Relaxed structures from a DFT study of interstitial Au in SiC (P63mc)

They can include metastable forms and reference structures, such as a clean host or a free molecule. Learned potentials proposed many of the starting structures, and made any amorphous part.

A periodic cell (AuC48Si48, charge +2, net moment 1 μB), relaxed in DD-RSH-CAM:
97
Lattice="0 0 10.0772 9.2335 5.3309 0 0 10.6619 0" pbc="T T T"
Si 1.515 6.055 1.331
C 3.232 5.513 1.714
C 9.048 10.837 1.721
C 1.517 2.329 1.779
C 4.567 2.658 1.874
C 6.131 5.341 1.875
C 1.521 7.877 1.855
C 4.677 8.045 1.864
C 7.709 7.989 1.874
C 3.077 10.581 1.88
C 6.15 10.671 1.873
C 7.593 13.376 1.866
C 9.201 15.909 1.881
Si 4.59 4.437 2.507
Si 7.637 4.451 2.516
Si 9.208 7.036 2.527
Si 6.173 7.109 2.513
Si 1.521 9.753 2.526
Si 4.638 9.783 2.517
Si 7.689 9.768 2.506
Si 3.066 12.371 2.529
Si 6.097 12.439 2.513
Si 3.244 7.187 2.58
Si 9.026 12.512 2.578
Au 1.596 4.202 2.715
C 4.585 4.435 4.399
C 3.075 7.085 4.423
C 6.147 7.096 4.399
C 9.221 7.069 4.415
C 1.52 9.729 4.403
C 4.606 9.755 4.399
C 7.689 9.766 4.397
C 3.051 12.399 4.418
C 6.126 12.427 4.399
C 9.197 12.416 4.42
C 7.669 15.085 4.398
C 1.514 4.393 4.761
Si 4.584 2.646 5.018
Si 6.138 5.319 5.014
Si 1.52 7.965 5.032
Si 4.627 7.992 5.033
Si 7.691 7.978 5.017
Si 3.067 10.63 5.029
Si 6.137 10.65 5.013
Si 7.647 13.323 5.034
Si 9.208 15.962 5.027
Si 1.519 2.606 5.101
Si 3.072 5.304 5.087
Si 9.2 10.636 5.084
C 6.151 5.316 6.894
C 1.522 7.966 6.936
C 4.613 7.994 6.905
C 7.681 7.98 6.905
C 3.059 10.631 6.911
C 6.125 10.646 6.893
C 4.594 13.312 6.906
C 7.662 13.326 6.906
C 9.217 15.962 6.91
C 1.522 2.598 6.981
C 3.088 5.331 6.984
C 9.189 10.662 6.982
Si 3.062 3.518 7.54
Si 6.125 3.55 7.537
Si 1.522 6.192 7.53
Si 4.651 6.229 7.518
Si 7.687 6.202 7.534
Si 9.216 8.849 7.538
Si 3.078 8.869 7.529
Si 6.152 8.879 7.535
Si 4.592 11.534 7.532
Si 7.627 11.56 7.514
Si 9.2 14.2 7.528
Si 1.522 11.496 7.562
C 3.072 3.531 9.436
C 6.127 3.558 9.435
C 7.698 6.207 9.434
C 4.691 6.254 9.382
C 3.084 8.879 9.43
C 6.154 8.889 9.433
C 9.204 8.862 9.435
C 1.523 11.505 9.44
C 4.583 11.54 9.433
C 7.587 11.584 9.377
C 9.195 14.207 9.429
C 1.521 6.198 9.526
Si 3.248 5.296 9.917
Si 9.025 10.625 9.923
Si 1.52 2.635 10.04
Si 1.522 8.087 9.977
Si 6.174 5.327 10.065
Si 9.215 5.321 10.073
Si 4.632 8.004 10.055
Si 7.672 7.972 10.067
Si 3.064 10.655 10.072
Si 6.104 10.658 10.064
Si 4.603 13.305 10.066
Si 7.645 13.332 10.056

A periodic cell (AuC48Si48, charge +1), relaxed in DD-RSH-CAM:
97
Lattice="0 0 10.0772 9.2335 5.3309 0 0 10.6619 0" pbc="T T T"
Si 1.496 2.62 0.02
Si 1.49 8.04 0.009
Si 9.165 10.666 0.019
Si 4.618 13.28 0.008
C 1.504 2.638 1.882
C 6.199 5.337 1.856
C 9.219 5.333 1.881
C 1.487 8.044 1.865
C 4.636 8.048 1.857
C 7.676 7.998 1.88
C 3.06 10.666 1.883
C 6.14 10.664 1.879
C 9.182 10.663 1.88
C 4.623 13.275 1.865
C 7.679 13.326 1.884
C 3.092 5.351 2.089
Si 1.456 4.407 2.428
Si 4.734 4.367 2.384
Si 3.062 7.265 2.384
Si 3.056 1.773 2.51
Si 6.145 7.112 2.502
Si 9.195 7.094 2.521
Si 1.516 9.799 2.525
Si 4.604 9.803 2.522
Si 7.654 9.766 2.521
Si 6.156 12.421 2.526
Si 9.209 12.44 2.51
Si 7.704 15.096 2.522
Si 3.255 5.444 3.94
C 1.335 4.336 4.285
C 4.728 4.401 4.273
C 3.088 7.243 4.273
C 3.049 1.778 4.404
C 6.133 7.106 4.396
C 9.178 7.067 4.41
C 1.514 9.772 4.416
C 4.591 9.791 4.412
C 7.622 9.762 4.41
C 6.133 12.435 4.416
C 9.209 12.431 4.404
C 7.688 15.089 4.411
Si 1.475 2.596 5.018
Si 4.59 2.668 5.018
Si 6.163 5.333 5.016
Si 1.518 7.988 5.018
Si 4.614 8.018 5.017
Si 7.664 7.989 5.035
Si 3.052 10.658 5.037
Si 6.114 10.668 5.037
Si 9.132 10.659 5.016
Si 7.668 13.323 5.038
Si 9.208 15.97 5.037
Au 2.466 4.99 5.884
C 4.596 2.66 6.921
C 6.136 5.326 6.909
C 9.206 5.316 6.915
C 1.516 7.998 6.922
C 4.595 7.998 6.91
C 7.667 7.99 6.918
C 3.051 10.655 6.922
C 6.121 10.661 6.914
C 9.172 10.659 6.949
C 7.665 13.323 6.923
C 1.495 2.63 6.95
Si 7.683 6.215 7.541
Si 6.14 8.893 7.543
Si 4.594 11.534 7.546
Si 9.198 14.22 7.546
Si 6.133 3.553 7.555
Si 4.699 6.277 7.642
Si 3.058 8.883 7.555
Si 9.194 8.874 7.575
Si 1.503 11.515 7.561
Si 7.637 11.552 7.561
Si 3.079 3.425 7.7
C 3.115 5.364 7.692
Si 1.418 6.302 7.7
C 7.699 6.226 9.431
C 6.156 8.9 9.432
C 1.517 11.527 9.448
C 4.597 11.53 9.436
C 7.654 11.561 9.449
C 9.197 14.226 9.436
C 6.128 3.558 9.451
C 4.7 6.278 9.53
C 3.061 8.876 9.451
C 9.22 8.888 9.466
C 3.057 3.451 9.56
Si 3.068 5.336 9.604
C 1.432 6.271 9.56
Si 6.189 5.34 10.074
Si 9.214 5.328 10.067
Si 4.632 8.036 10.075
Si 7.677 7.996 10.066
Si 3.057 10.655 10.07
Si 6.133 10.663 10.065
Si 7.669 13.331 10.07

A periodic cell (AuC48Si48, net moment 1 μB), relaxed in DD-RSH-CAM:
97
Lattice="0 0 10.0772 9.2335 5.3309 0 0 10.6619 0" pbc="T T T"
Si 3.091 5.346 0.016
Si 9.232 10.664 0.003
C 7.633 8.025 1.823
C 9.222 15.951 1.83
C 1.521 2.651 1.894
C -0.001 5.327 1.887
C 3.083 5.337 1.895
C 6.163 5.337 1.881
C 1.534 7.982 1.868
C 4.605 7.991 1.868
C 3.082 10.646 1.862
C 6.152 10.662 1.88
C 4.661 13.346 1.858
C 7.697 13.311 1.873
Si 9.089 7.061 2.427
Si 3.155 12.432 2.449
Si 1.54 4.44 2.511
Si 4.627 4.452 2.509
Si 3.071 7.116 2.51
Si 6.134 7.11 2.517
Si 1.531 9.752 2.483
Si 4.621 9.758 2.5
Si 7.689 9.773 2.506
Si 6.166 12.431 2.522
Si 9.229 12.433 2.514
Si 7.682 15.079 2.503
C 8.672 6.827 4.22
C 3.415 12.327 4.321
Au 1.407 1.458 4.443
C 4.622 4.469 4.397
C 1.561 4.63 4.393
C 6.065 7.104 4.41
C 3.066 7.168 4.4
C 1.521 9.727 4.386
C 4.674 9.714 4.393
C 7.705 9.764 4.403
C 6.175 12.402 4.415
C 9.224 12.441 4.408
C 7.584 14.961 4.394
Si 6.141 5.334 5.021
Si 3.136 5.436 5.03
Si 1.52 7.982 5.032
Si 4.597 7.989 5.037
Si 7.593 7.994 5.031
Si 3.196 10.568 5.047
Si 6.169 10.649 5.028
Si 9.217 10.682 5.038
Si 7.677 13.254 5.039
Si 9.024 15.843 5.047
Si 4.691 2.707 5.072
Si 2.103 3.249 5.408
C 0.002 5.341 6.925
C 6.158 5.337 6.915
C 9.211 5.319 6.918
C 3.092 5.364 6.939
C 1.54 7.999 6.918
C 4.616 8.004 6.921
C 7.696 8.004 6.919
C 3.097 10.662 6.92
C 6.162 10.663 6.916
C 7.703 13.318 6.923
C 4.654 13.338 6.961
C 1.567 2.734 7.087
Si 1.542 0.896 7.529
Si 7.689 6.229 7.55
Si 6.152 8.894 7.544
Si 3.147 3.596 7.643
Si 1.544 6.23 7.563
Si 4.632 6.238 7.563
Si 0.002 8.872 7.553
Si 3.079 8.88 7.556
Si 9.22 8.91 7.578
Si 4.638 11.557 7.561
Si 7.695 11.551 7.56
Si 6.189 14.225 7.563
C 6.183 3.569 9.447
C 7.699 6.229 9.438
C 0.006 8.87 9.432
C 3.076 8.88 9.441
C 6.14 8.899 9.426
C 1.541 11.548 9.43
C 7.695 11.549 9.449
C 3.11 3.572 9.508
C 1.544 6.213 9.453
C 4.629 6.225 9.452
C 9.222 8.896 9.462
C 4.621 11.558 9.45
Si 7.67 8.013 10.042
Si 0.001 10.646 10.039
Si 1.538 2.671 10.071
Si 6.169 5.341 10.074
Si 1.538 7.988 10.064
Si 4.616 8 10.064
Si 3.078 10.656 10.055
Si 6.154 10.664 10.071
Si 4.653 13.34 10.071
Si 7.703 13.323 10.069

A periodic cell (AuC48Si48, charge -1), relaxed in DD-RSH-CAM:
97
Lattice="0 0 10.0772 9.2335 5.3309 0 0 10.6619 0" pbc="T T T"
Si 4.674 2.699 0.033
Si 3.15 5.342 0.033
Si 1.565 7.952 0.044
Si 6.142 10.685 0.044
Si 0.016 5.326 0.057
Si 6.181 5.329 0.066
Si 4.596 8.009 0.053
Si 7.534 8.106 0.116
Si 0.028 10.443 0.118
Si 3.094 10.655 0.057
Si 7.708 13.279 0.053
Au 1.843 2.837 0.306
C 0.021 5.325 1.944
C 3.106 5.332 1.942
C 6.174 5.326 1.941
C 1.558 7.984 1.933
C 4.625 7.998 1.937
C 3.097 10.66 1.944
C 6.168 10.661 1.932
C 4.645 13.328 1.942
C 7.712 13.31 1.937
C 7.687 8.002 1.959
C 0.014 10.629 1.96
C 1.536 2.648 2.332
Si -0.001 1.762 2.611
Si 1.561 4.445 2.622
Si 4.629 4.434 2.575
Si 0.018 7.101 2.568
Si 3.096 7.099 2.57
Si 6.147 7.098 2.576
Si 1.572 9.757 2.579
Si 4.634 9.77 2.568
Si 7.71 9.787 2.579
Si 3.104 12.433 2.62
Si 6.17 12.435 2.569
Si 7.694 15.078 2.576
C 6.149 7.09 4.449
C 7.689 15.084 4.449
C 4.628 4.434 4.466
C 1.555 4.489 4.506
C 0.018 7.12 4.456
C 3.093 7.117 4.456
C 9.203 7.075 4.501
C 1.566 9.769 4.459
C 4.649 9.76 4.455
C 7.717 9.775 4.459
C 3.139 12.407 4.506
C 6.184 12.425 4.455
Si 1.566 2.666 5.045
Si 3.098 5.348 5.094
Si 6.164 5.32 5.093
Si 0.019 5.351 5.089
Si 1.559 7.996 5.088
Si 4.63 7.991 5.086
Si 7.677 7.987 5.066
Si 3.119 10.645 5.088
Si 6.179 10.656 5.087
Si 4.654 13.312 5.093
Si 7.71 13.317 5.085
Si 9.23 15.959 5.066
C 1.597 2.684 6.936
C 7.643 8.017 6.914
C 0.006 10.583 6.914
C 6.192 5.335 6.979
C 0.007 5.358 6.957
C 3.111 5.358 6.955
C 1.562 7.98 6.975
C 4.622 7.992 6.971
C 3.119 10.63 6.957
C 6.166 10.666 6.975
C 4.669 13.319 6.955
C 7.707 13.311 6.971
Si 9.201 8.89 7.497
Si 1.542 11.495 7.496
Si 3.145 3.577 7.558
Si 1.566 6.203 7.597
Si 4.653 6.223 7.61
Si 7.775 6.25 7.563
Si 0.014 8.845 7.587
Si 3.093 8.872 7.61
Si 6.142 8.893 7.587
Si 7.704 11.545 7.609
Si 4.63 11.558 7.597
Si 6.19 14.22 7.61
Si 0.211 1.88 9.119
C 3.398 3.723 9.346
C 8.977 8.979 9.393
C 1.505 11.257 9.393
C 1.57 6.188 9.495
C 7.771 6.247 9.514
C 4.688 6.273 9.507
C 0.003 8.767 9.491
C 3.079 8.866 9.506
C 6.068 8.925 9.491
C 7.692 11.537 9.506
C 4.617 11.57 9.495
C 6.251 14.225 9.507

A periodic cell (AuC48Si48, net moment 1 μB), relaxed in DD-RSH-CAM:
97
Lattice="0 0 10.0772 9.2335 5.3309 0 0 10.6619 0" pbc="T T T"
Si 1.501 2.632 0.018
Si 7.674 7.995 0.004
Si 9.177 10.662 0.016
C 6.205 5.317 1.835
C 4.62 8.063 1.834
C 1.494 2.629 1.877
C 9.209 5.334 1.88
C 7.646 7.981 1.894
C 1.448 8.052 1.857
C 3.047 10.661 1.889
C 6.136 10.655 1.879
C 9.169 10.657 1.876
C 4.609 13.238 1.857
C 7.669 13.316 1.888
C 3.067 5.335 1.998
Si 4.766 4.313 2.372
Si 3.031 7.319 2.372
Si 3.032 1.767 2.52
Si 1.435 4.394 2.483
Si 6.086 7.079 2.518
Si 9.181 7.092 2.532
Si 1.498 9.804 2.532
Si 4.598 9.808 2.521
Si 7.645 9.754 2.533
Si 6.152 12.405 2.531
Si 9.193 12.421 2.52
Si 7.705 15.086 2.521
Si 3.767 5.74 3.858
C 1.182 4.247 4.268
C 4.838 4.332 4.259
C 3.083 7.371 4.258
C 3.03 1.781 4.413
C 9.156 7.035 4.423
C 6.11 7.093 4.418
C 1.509 9.772 4.423
C 4.591 9.826 4.415
C 7.582 9.76 4.423
C 6.13 12.43 4.423
C 9.203 12.412 4.412
C 7.719 15.071 4.415
Si 1.443 2.602 5.032
Si 4.577 2.647 5.042
Si 6.217 5.306 5.04
Si 1.494 7.988 5.041
Si 7.659 7.987 5.04
Si 4.617 8.078 5.04
Si 9.121 10.627 5.031
Si 3.041 10.666 5.039
Si 6.107 10.678 5.047
Si 7.671 13.309 5.038
Si 9.214 15.959 5.046
Au 2.558 5.041 5.518
C 4.577 2.667 6.938
C 6.132 5.319 6.926
C 1.512 7.978 6.938
C 4.587 7.998 6.926
C 7.666 7.99 6.924
C 3.044 10.657 6.924
C 6.121 10.665 6.927
C 7.664 13.317 6.923
C 9.208 15.977 6.926
C 1.502 2.65 6.954
C 9.193 10.655 6.953
C 3.082 5.343 7.42
Si 7.678 6.215 7.547
Si 6.136 8.89 7.547
Si 9.2 14.208 7.55
Si 1.505 0.876 7.563
Si 6.127 3.543 7.557
Si 4.626 6.235 7.626
Si 3.047 8.882 7.557
Si 9.201 8.878 7.573
Si 4.584 11.541 7.551
Si 7.658 11.544 7.563
Si 3.055 3.524 7.676
Si 1.494 6.231 7.675
C 6.124 3.549 9.45
C 7.693 6.229 9.431
C 3.048 8.877 9.45
C 6.154 8.895 9.431
C 1.516 11.531 9.449
C 4.59 11.523 9.438
C 7.656 11.557 9.449
C 9.187 14.223 9.437
C 4.65 6.249 9.523
C 9.213 8.884 9.466
C 3.057 3.506 9.562
C 1.477 6.242 9.562
Si 3.071 5.338 10.075
Si 6.177 5.335 10.056
Si 9.21 5.329 10.07
Si 1.48 8.025 10.069
Si 4.621 8.029 10.056
Si 3.049 10.651 10.075
Si 6.133 10.658 10.069
Si 4.602 13.279 10.07
Si 7.661 13.325 10.074

A periodic cell (AuC48Si48, charge +3), relaxed in DD-RSH-CAM:
97
Lattice="0 0 10.0772 9.2335 5.3309 0 0 10.6619 0" pbc="T T T"
Si 4.607 2.668 0.026
Si 6.121 5.297 0.013
Si 1.541 8.02 0.007
Si 4.58 7.995 0.019
Si 3.06 10.651 0.028
Si 7.667 13.341 0.016
Si 9.214 15.953 0.007
Si 9.1 8.932 1.322
C 0.214 5.385 1.71
C 7.768 7.778 1.764
C 1.436 2.712 1.878
C 4.552 2.71 1.909
C 6.158 5.336 1.9
C 3.134 5.366 1.886
C 1.544 7.983 1.896
C 4.623 8.021 1.906
C 0 10.56 1.894
C 3.008 10.683 1.911
C 5.897 10.804 1.863
C 7.665 13.307 1.902
Si 4.634 4.466 2.547
Si 3.086 7.131 2.543
Si 6.153 7.117 2.531
Si 1.525 9.731 2.547
Si 9.226 12.452 2.525
Si 7.666 15.074 2.54
Si 3.058 1.776 2.558
Si 1.689 4.537 2.605
Si 9.199 6.898 2.605
Si 4.541 9.779 2.579
Si 6.101 12.493 2.579
Au 7.648 10.078 2.787
C 3.023 1.792 4.433
C 7.662 4.436 4.425
C 1.498 4.458 4.444
C 4.582 4.451 4.426
C 3.053 7.114 4.427
C 6.128 7.108 4.421
C 9.185 7.101 4.448
C 1.501 9.772 4.427
C 9.203 12.432 4.419
C 4.561 9.787 4.458
C 6.098 12.452 4.46
C 7.561 9.778 4.787
Si 6.125 5.324 5.042
Si 1.516 8.001 5.043
Si 1.494 2.669 5.063
Si 4.571 2.685 5.067
Si 3.068 5.351 5.06
Si 4.587 8.003 5.053
Si 7.63 7.963 5.107
Si 3.024 10.667 5.065
Si 9.201 10.693 5.105
Si 7.655 13.327 5.052
Si 9.198 15.964 5.064
Si 6.043 10.704 5.159
C 4.575 2.67 6.949
C 3.065 5.334 6.929
C 6.119 5.32 6.921
C 1.516 8.008 6.92
C 4.59 7.999 6.938
C 3.04 10.671 6.949
C 7.665 13.326 6.936
C 9.21 15.975 6.935
C 1.498 2.671 6.963
C 7.662 7.972 7.003
C 6.078 10.689 7.027
C 9.21 10.668 6.997
Si 7.662 6.163 7.541
Si 1.557 6.251 7.529
Si 9.196 8.881 7.549
Si 1.504 0.873 7.558
Si 3.058 3.568 7.556
Si 6.123 3.551 7.563
Si 4.604 6.224 7.563
Si 3.053 8.892 7.564
Si 6.106 8.892 7.573
Si 4.555 11.571 7.608
Si 7.641 11.57 7.57
Si 9.21 14.201 7.564
C 7.668 6.117 9.408
C 1.602 6.27 9.393
C 6.129 3.539 9.463
C 3.078 3.568 9.456
C 4.614 6.223 9.462
C 3.068 8.897 9.463
C 6.122 8.875 9.472
C 9.209 8.881 9.536
C 1.515 11.523 9.459
C 4.58 11.559 9.501
C 7.673 11.566 9.464
C 9.22 14.195 9.461
Si 0.055 5.498 9.916
Si 1.621 2.605 9.993
Si 7.556 7.837 9.952
Si 3.087 5.346 10.074
Si 6.14 10.658 10.076

A periodic cell (AuC48Si48, net moment 1 μB), relaxed in HSE06:
97
Lattice="0 0 10.0772 9.2335 5.3309 0 0 10.6619 0" pbc="T T T"
Si 3.288 5.481 0.01
Si 7.622 7.954 0.033
Si 4.635 8.069 0
Si 3.094 10.64 -0.001
Si 9.114 10.756 0.009
Si 0.98 2.082 0.368
C 3.101 5.343 1.881
C 6.153 5.325 1.876
C 1.538 7.994 1.879
C 4.608 8.006 1.885
C 7.658 7.986 1.923
C 3.076 10.651 1.887
C 6.15 10.661 1.877
C 9.214 10.663 1.882
C 4.615 13.32 1.881
C 7.695 13.32 1.883
C 9.219 15.959 1.9
C 1.511 2.596 2.049
Si 1.536 4.435 2.491
Si 4.622 4.433 2.511
Si 3.076 7.121 2.515
Si 6.123 7.098 2.525
Si 1.534 9.763 2.524
Si 4.616 9.773 2.522
Si 7.674 9.767 2.522
Si 3.092 12.414 2.54
Si 6.16 12.43 2.506
Si 9.232 12.444 2.517
Si 7.68 15.086 2.524
Si 9.165 7.066 2.604
C 1.536 4.444 4.391
C 4.613 4.433 4.399
C 7.682 4.437 4.413
C 0.003 7.113 4.402
C 3.072 7.123 4.394
C 6.129 7.093 4.408
C 1.534 9.78 4.413
C 4.617 9.775 4.41
C 7.691 9.766 4.411
C 3.089 12.428 4.424
C 6.171 12.426 4.388
C 9.202 7.09 4.469
Si 1.54 2.66 5.034
Si 0 5.337 5.016
Si 3.077 5.347 5.001
Si 6.143 5.321 5.035
Si 1.54 8.005 5.025
Si 4.608 8.001 5.031
Si 7.659 7.984 5.032
Si 3.08 10.659 5.042
Si 6.157 10.659 5.032
Si 4.641 13.311 5.004
Si 7.696 13.324 5.025
Si 9.221 15.978 5.055
C 1.556 2.68 6.933
C 6.149 5.325 6.919
C 3.089 5.373 6.869
C 1.544 8.011 6.906
C 4.614 8.013 6.911
C 7.65 7.978 6.897
C 3.078 10.665 6.926
C 6.159 10.662 6.919
C 9.229 10.679 6.899
C 4.678 13.299 6.862
C 7.706 13.332 6.906
C 9.229 15.987 6.933
Si 3.22 3.601 7.466
Si 1.547 6.241 7.521
Si 4.63 6.245 7.542
Si 7.685 6.21 7.548
Si 0.007 8.877 7.549
Si 9.156 8.893 7.487
Si 4.622 11.551 7.545
Si 7.69 11.566 7.538
Si 1.538 0.89 7.55
Si 3.082 8.891 7.553
Si 6.145 8.893 7.56
Si 6.177 14.214 7.555
C 3.631 3.83 9.262
C 7.69 6.192 9.435
C 1.557 6.265 9.423
C 4.727 6.361 9.432
C 0.011 8.824 9.439
C 3.088 8.882 9.446
C 8.898 8.998 9.359
C 1.517 11.361 9.431
C 4.607 11.558 9.441
C 7.636 11.61 9.431
C 6.244 14.22 9.448
Au 1.666 3.881 9.484
C 6.137 8.921 9.453
Si 6.17 5.328 10.06
Si 1.558 8.009 10.071
Si 6.143 10.674 10.066
Si 4.717 13.329 10.07
Si 7.713 13.335 10.076
Si 9.175 15.887 10.069

A periodic cell (AuC48Si48, net moment 1 μB), relaxed in DD-RSH-CAM:
97
Lattice="0 0 10.0772 9.2335 5.3309 0 0 10.6619 0" pbc="T T T"
Si 3.288 5.481 0.009
Si 7.62 7.955 0.033
Si 4.635 8.07 0
Si 3.094 10.641 -0.001
Si 9.116 10.756 0.008
Si 0.975 2.082 0.37
C 3.101 5.343 1.879
C 6.153 5.325 1.876
C 1.538 7.994 1.879
C 4.608 8.006 1.884
C 7.658 7.986 1.923
C 3.076 10.651 1.887
C 6.15 10.661 1.877
C 9.214 10.662 1.881
C 4.615 13.32 1.881
C 7.695 13.32 1.883
C 9.219 15.959 1.9
C 1.51 2.597 2.049
Si 1.535 4.435 2.491
Si 4.622 4.433 2.511
Si 3.075 7.12 2.514
Si 6.122 7.099 2.525
Si 1.534 9.763 2.525
Si 4.616 9.773 2.522
Si 7.674 9.767 2.523
Si 3.091 12.414 2.539
Si 6.159 12.43 2.506
Si 9.232 12.443 2.517
Si 7.68 15.086 2.524
Si 9.164 7.066 2.604
C 1.536 4.444 4.391
C 4.613 4.433 4.399
C 7.682 4.437 4.413
C 0.002 7.113 4.402
C 3.072 7.123 4.393
C 6.129 7.093 4.408
C 1.534 9.78 4.414
C 4.617 9.775 4.411
C 7.69 9.765 4.412
C 3.089 12.428 4.423
C 6.171 12.425 4.387
C 9.201 7.089 4.47
Si 1.539 2.66 5.033
Si 0 5.336 5.017
Si 3.077 5.347 5.001
Si 6.143 5.321 5.035
Si 1.54 8.004 5.025
Si 4.608 8.001 5.031
Si 7.659 7.984 5.032
Si 3.08 10.659 5.042
Si 6.157 10.659 5.032
Si 4.642 13.311 5.003
Si 7.696 13.324 5.025
Si 9.221 15.978 5.055
C 1.556 2.68 6.933
C 6.149 5.324 6.919
C 3.089 5.373 6.869
C 1.544 8.011 6.907
C 4.614 8.013 6.912
C 7.65 7.978 6.897
C 3.078 10.665 6.926
C 6.159 10.662 6.919
C 9.229 10.678 6.9
C 4.678 13.299 6.862
C 7.706 13.332 6.906
C 9.229 15.987 6.933
Si 1.538 0.891 7.55
Si 3.222 3.601 7.465
Si 1.547 6.241 7.522
Si 4.63 6.245 7.542
Si 7.685 6.21 7.548
Si 0.007 8.877 7.549
Si 9.157 8.892 7.488
Si 4.622 11.551 7.545
Si 7.69 11.566 7.539
Si 3.082 8.891 7.553
Si 6.145 8.893 7.561
Si 6.177 14.213 7.555
C 3.64 3.835 9.258
C 7.689 6.193 9.436
C 1.557 6.266 9.425
C 4.727 6.363 9.433
C 0.011 8.825 9.439
C 3.087 8.883 9.446
C 8.896 8.997 9.359
C 1.517 11.363 9.431
C 4.607 11.559 9.442
C 7.637 11.609 9.432
C 6.246 14.22 9.449
Au 1.671 3.873 9.482
C 6.137 8.922 9.454
Si 6.17 5.328 10.059
Si 1.558 8.011 10.071
Si 6.142 10.675 10.066
Si 4.718 13.329 10.069
Si 7.715 13.335 10.076
Si 9.175 15.887 10.069

A periodic cell (AuC48Si48, atomic moments summing to 0.4 μB), relaxed in r2SCAN:
97
Lattice="0 0 10.0772 9.2335 5.3309 0 0 10.6619 0" pbc="T T T"
Si 3.285 5.479 0.012
Si 7.624 7.954 0.033
Si 4.634 8.066 0.001
Si 3.097 10.641 0
Si 9.119 10.757 0.009
Si 0.979 2.077 0.372
C 3.1 5.343 1.882
C 6.152 5.324 1.876
C 1.537 7.994 1.879
C 4.607 8.005 1.885
C 7.655 7.986 1.922
C 3.076 10.651 1.887
C 6.149 10.66 1.877
C 9.215 10.661 1.882
C 4.616 13.319 1.881
C 7.694 13.319 1.883
C 9.218 15.957 1.902
C 1.514 2.597 2.051
Si 1.536 4.435 2.495
Si 4.621 4.433 2.511
Si 3.074 7.12 2.515
Si 6.122 7.098 2.524
Si 1.533 9.762 2.524
Si 4.615 9.772 2.521
Si 7.673 9.766 2.522
Si 3.093 12.414 2.541
Si 6.159 12.428 2.507
Si 9.231 12.442 2.517
Si 7.678 15.085 2.524
Si 9.164 7.065 2.598
C 1.538 4.445 4.394
C 4.614 4.433 4.399
C 7.684 4.437 4.412
C 0.004 7.113 4.401
C 3.073 7.123 4.394
C 6.129 7.094 4.406
C 1.535 9.781 4.413
C 4.617 9.776 4.41
C 7.691 9.766 4.41
C 3.091 12.428 4.424
C 6.172 12.426 4.388
C 9.203 7.09 4.465
Si 1.54 2.659 5.035
Si 0 5.336 5.017
Si 3.078 5.346 5.003
Si 6.144 5.322 5.034
Si 1.54 8.005 5.025
Si 4.609 8.002 5.031
Si 7.66 7.984 5.031
Si 3.08 10.66 5.043
Si 6.158 10.659 5.032
Si 4.642 13.311 5.007
Si 7.697 13.324 5.026
Si 9.222 15.979 5.054
C 1.554 2.676 6.932
C 6.149 5.325 6.918
C 3.089 5.373 6.87
C 1.544 8.013 6.905
C 4.614 8.014 6.911
C 7.649 7.978 6.894
C 3.078 10.665 6.926
C 6.16 10.662 6.918
C 9.228 10.679 6.899
C 4.677 13.3 6.864
C 7.707 13.332 6.905
C 9.229 15.987 6.931
Si 1.538 0.888 7.55
Si 3.217 3.6 7.469
Si 1.546 6.244 7.519
Si 4.63 6.246 7.541
Si 7.685 6.211 7.546
Si 0.006 8.877 7.549
Si 9.155 8.893 7.485
Si 4.621 11.551 7.544
Si 7.69 11.565 7.538
Si 3.081 8.891 7.553
Si 6.145 8.893 7.56
Si 6.178 14.213 7.553
C 3.634 3.827 9.263
C 7.688 6.193 9.434
C 1.558 6.276 9.42
C 4.726 6.358 9.432
C 0.011 8.83 9.44
C 3.089 8.884 9.447
C 8.888 9.002 9.353
C 1.522 11.361 9.431
C 4.61 11.558 9.441
C 7.639 11.61 9.432
C 6.245 14.221 9.447
Au 1.664 3.881 9.487
C 6.137 8.919 9.453
Si 6.171 5.328 10.06
Si 1.558 8.015 10.071
Si 6.144 10.673 10.066
Si 4.72 13.327 10.071
Si 7.714 13.336 10.076
Si 9.176 15.894 10.071
